Relaxed surfaces of CdP2N2O6H6 (P3)

Miller indices refer to the conventional cell with roughly a = 5.8 Å, c = 5.6 Å. A slab's termination, or an adsorbate's site, needn't be the most stable one. Unless it was free, the lattice is the bulk crystal's, which may come from another functional.

A (11-20) slab (4 Cd, 24 H, 8 N, 24 O and 8 P atoms), relaxed in r2SCAN+D4 with the first 28 atoms held:
68
Lattice="5.4882 0 0 0 10.1047 0 0 0 25.8795" pbc="T T F"
H 1.156 2.536 10.967
H 1.156 4.237 11.03
O 1.124 8.191 11.277
Cd 5.335 0 11.489
N 0.822 3.368 11.489
P 4.534 3.368 11.489
P 1.465 6.736 11.489
N 3.237 6.736 11.489
O 4.152 1.93 11.764
H 3.592 5.852 11.904
H 3.592 7.538 12.048
H 1.156 3.332 12.471
O 4.152 4.325 12.598
O 1.124 6.193 12.856
O 4.152 8.902 13.024
O 1.124 0.773 13.252
H 3.592 1.767 13.433
H 1.156 7.588 13.884
H 1.156 9.289 13.947
O 1.124 3.139 14.194
P 1.465 1.684 14.406
N 3.237 1.684 14.406
Cd 5.335 5.052 14.406
N 0.822 8.421 14.406
P 4.534 8.421 14.406
O 4.152 6.982 14.681
H 3.592 0.8 14.821
H 3.592 2.486 14.965
O 3.525 8.762 7.295
O 0.714 1.08 7.354
H 0.969 8.078 7.387
H 3.459 1.573 7.524
H 0.654 9.674 7.766
N 0.556 8.663 8.111
O 1.164 3.367 8.378
N 3.069 1.606 8.465
P 1.264 1.855 8.499
P 4.302 8.369 8.487
Cd 5.366 5.041 8.777
O 4.28 6.865 8.826
H 3.319 0.704 8.915
H 3.52 2.358 9.011
H 1.116 8.556 8.961
O 4.116 9.239 9.72
O 0.979 1.288 9.876
O 4.112 3.818 10.103
O 1.191 5.793 10.343
H 3.601 6.823 10.525
H 1.188 8.386 15.368
O 4.118 9.374 15.51
O 1.188 1.152 15.782
O 4.405 3.607 16.047
O 0.942 6.081 16.123
H 3.415 6.722 16.647
Cd 5.399 0.058 17.105
O 1.152 8.391 17.208
P 1.182 6.869 17.373
P 4.227 3.199 17.487
N 2.953 6.549 17.553
O 4.255 1.706 17.789
H 1.127 3.505 17.827
H 3.073 5.523 17.797
O 3.147 3.93 18.23
N 0.252 3.754 18.303
H 3.424 7.091 18.273
H 0.292 4.813 18.439
O 0.527 6.379 18.625
H 0.302 3.341 19.23

A (01-11) slab (3 Cd, 18 H, 6 N, 18 O and 6 P atoms), relaxed in r2SCAN+D4 with the first 19 atoms held:
51
Lattice="5.8339 0 0 -2.917 7.4596 0 0 0 25.4112" pbc="T T F"
H -0.982 7.145 10.787
O -2.705 6.99 10.907
H 0.522 6.606 11.373
O 1.809 2.562 12.086
P 2.917 6.257 12.209
O 4.299 2.24 12.435
Cd 0 3.925 12.352
O 1.551 5.637 12.378
O -1.763 5.388 12.648
P 2.917 2.195 13.048
H 5.276 0.904 13.06
N 0 0.101 13.409
H 0.973 0.418 13.589
O 2.643 0.94 13.848
H 3.377 4.336 13.838
N 2.917 3.502 14.252
H 2.502 7.222 14.3
H 1.935 3.723 14.504
O 0.212 3.569 14.624
O 3.632 3.098 7.069
H 1.238 2.255 7.49
O 1.739 1.693 8.1
P 3.244 2.302 8.226
O -1.146 6.104 8.371
O 1.335 5.591 8.711
Cd 2.863 7.19 8.723
O 4.122 1.218 8.796
H 2.351 4.171 9.289
P -0.061 5.629 9.302
N 2.969 3.394 9.597
H 3.901 3.804 9.862
H 3.37 0.296 10.131
O -0.378 4.383 10.101
H 2.547 2.967 10.449
N -0.002 6.925 10.533
H 3.439 3.199 15.105
O 1.888 6.802 15.812
P 0.007 2.833 15.94
Cd 2.928 0.508 16.024
O 4.445 2.276 16.124
O -1.487 6.347 16.179
O 1.143 1.944 16.362
H -0.512 4.979 16.734
P 2.943 6.278 16.824
N 0.075 4.189 17.087
H 1.111 4.507 17.201
O 2.593 4.894 17.309
H 0.213 0.788 17.959
H -0.305 3.917 17.989
N -2.811 7.265 18.177
H 2.31 7.096 18.869

A (21-30) slab (6 Cd, 36 H, 12 N, 36 O and 12 P atoms), relaxed in r2SCAN+D4 with the first 45 atoms held:
102
Lattice="5.4882 0 0 0 15.4351 0 0 0 27.7756" pbc="T T F"
H 3.592 1.368 11.375
H 1.156 14.17 11.391
O 1.124 5.823 11.644
O 4.152 11.766 11.676
N 0.822 13.23 11.678
P 4.534 13.23 11.678
P 1.465 1.103 12.315
N 3.237 1.103 12.315
O 4.152 8.452 12.321
O 1.124 2.571 12.381
H 3.592 0.156 12.555
H 1.156 13.009 12.636
H 1.156 6.999 12.917
O 1.124 10.348 12.919
O 4.152 13.96 12.947
H 3.592 1.784 13.014
Cd 5.335 4.41 12.951
H 1.156 8.657 13.301
H 3.592 11.29 13.284
O 1.124 0.31 13.553
O 4.152 6.254 13.585
N 0.822 7.718 13.588
P 4.534 7.718 13.588
O 4.152 2.939 14.231
P 1.465 11.025 14.224
N 3.237 11.025 14.224
O 1.124 12.494 14.291
H 1.156 7.496 14.545
H 3.592 10.078 14.465
H 1.156 1.486 14.827
O 1.124 4.836 14.828
O 4.152 8.447 14.857
H 3.592 11.707 14.924
Cd 5.335 14.333 14.861
H 1.156 3.145 15.21
H 3.592 5.778 15.194
O 4.152 0.741 15.495
N 0.822 2.205 15.497
P 4.534 2.205 15.497
O 1.124 10.233 15.463
P 1.465 5.513 16.134
N 3.237 5.513 16.134
O 4.152 12.862 16.14
O 1.124 6.981 16.201
H 3.592 4.566 16.374
H 1.792 12.139 6.367
H 1.799 10.695 7.152
N 1.854 11.703 7.282
O 4.714 11.878 7.556
H 2.802 11.909 7.655
P 0.427 12.251 8.346
O 0.791 13.726 8.43
O 3.65 3.927 8.536
H 1.053 3.1 8.649
O 0.83 6.158 9.136
H 0.759 4.627 9.275
Cd 5.273 15.393 9.345
N 0.622 3.568 9.441
H 3.533 6.682 9.389
O 0.743 11.427 9.579
O 4.234 1.754 9.731
P 4.343 3.292 9.672
H 1.127 3.303 10.293
N 3.163 6.545 10.328
P 1.352 6.703 10.424
O 4.093 13.945 10.43
H 3.444 5.584 10.613
O 1.165 8.187 10.636
O 1.177 0.395 11.006
O 4.123 3.919 11.041
H 3.595 7.215 10.986
H 1.163 12.541 10.992
Cd 5.406 9.957 11.104
H 1.187 1.978 16.442
Cd 5.269 8.774 16.709
O 4.127 2.948 16.757
H 3.622 6.171 16.84
O 1.015 14.928 16.832
H 1.14 11.624 17.102
O 4.216 10.573 17.305
H 3.509 0.14 17.429
O 1.188 4.77 17.414
P 4.338 12.077 17.432
H 0.896 13.255 17.388
N 0.637 12.293 17.695
O 1.236 1.663 18.149
O 4.433 7.145 18.073
P 1.276 0.118 18.193
N 3.059 15.264 18.3
H 3.275 14.22 18.419
Cd 5.425 3.328 18.482
O 3.642 12.675 18.606
H 0.934 12.201 18.665
H 1.33 6.116 18.978
H 3.505 0.288 19.09
O 4.394 4.949 19.386
P 4.514 6.471 19.436
O 0.65 14.927 19.37
N 0.86 6.612 19.747
H 1.217 7.565 19.782
H 1.145 6.181 20.625
O 3.832 7.127 20.562

A (11-21) slab (5 Cd, 30 H, 10 N, 30 O and 10 P atoms), relaxed in r2SCAN+D4 with the first 34 atoms held:
85
Lattice="8.0097 0 0 1.6359 7.8408 0 0 0 28.8341" pbc="T T F"
O 5.364 2.811 11.965
P 1.121 3.081 12.059
O 8.524 4.463 12.086
H 3.077 1.45 12.32
O 2.033 7.226 12.342
H 4.173 0.149 12.375
H 6.964 2.353 12.564
H 8.08 1.088 12.691
N 7.916 2.094 12.891
O 2.35 2.906 12.918
O 3.847 5.615 13.078
O 7.085 7.229 13.268
P 2.778 6.599 13.499
H 9.008 5.105 13.623
H 7.975 2.249 13.917
Cd 4.354 3.54 13.875
N 1.561 5.61 14.333
O 3.24 7.595 14.541
P 5.37 0.024 14.635
O 4.763 1.407 14.662
O 6.282 4.169 14.917
H 8.962 6.234 14.896
H 2.048 4.933 14.951
H 4.839 7.137 15.14
H 5.955 5.872 15.267
N 5.791 6.878 15.467
O 8.235 7.69 15.494
O 8.097 2.558 15.654
O 3.325 4.172 15.844
P 7.028 3.542 16.075
H 5.247 2.048 16.198
Cd 0.594 0.483 16.451
H 5.851 7.033 16.493
N 5.81 2.553 16.909
O 8.778 5.557 6.776
H 7.066 3.33 7.387
O 1.735 3.44 7.801
P 8.891 4.693 7.963
H 6.456 4.71 8.128
O 5.253 5.7 8.096
N 7.236 3.967 8.162
Cd 2.324 1.773 8.917
H 7.157 3.437 9.029
O 9.118 5.386 9.305
P 4.954 6.244 9.443
O 4.188 7.57 9.505
O 4.307 2.371 9.73
H 2.775 5.28 9.765
H 4.006 4.154 9.982
N 3.731 5.136 10.153
O 6.031 6.145 10.496
O 6.095 0.793 10.649
O 1.195 2.421 10.721
P 4.991 1.761 10.933
Cd 8.144 6.47 11.002
H 3.138 0.306 11.061
H 3.707 5.283 11.168
N 3.696 0.828 11.762
O 7.523 4.526 17.131
P 3.192 4.77 17.218
O 2.579 6.139 17.386
O 2.588 0.95 17.511
H 6.297 1.892 17.54
H 5.168 3.148 17.457
H 2.183 2.694 17.697
H 1.025 3.94 17.676
N 1.987 3.674 17.98
O 4.374 4.543 18.153
O 7.581 1.327 18.547
O 6.014 7.274 18.545
P 3.318 0.509 18.752
Cd 6.366 5.154 18.85
H 2.051 3.696 18.995
H 3.118 6.931 18.979
O 3.766 1.621 19.653
N 3.659 7.496 19.664
P 7.549 1.986 19.906
O 7.141 3.443 19.973
H 1.415 0.403 20.15
H 5.143 1.436 20.234
H 4.043 6.878 20.372
H 6.205 0.178 20.596
N 6.105 1.188 20.678
O 0.653 1.583 20.821
H 6.085 1.427 21.665
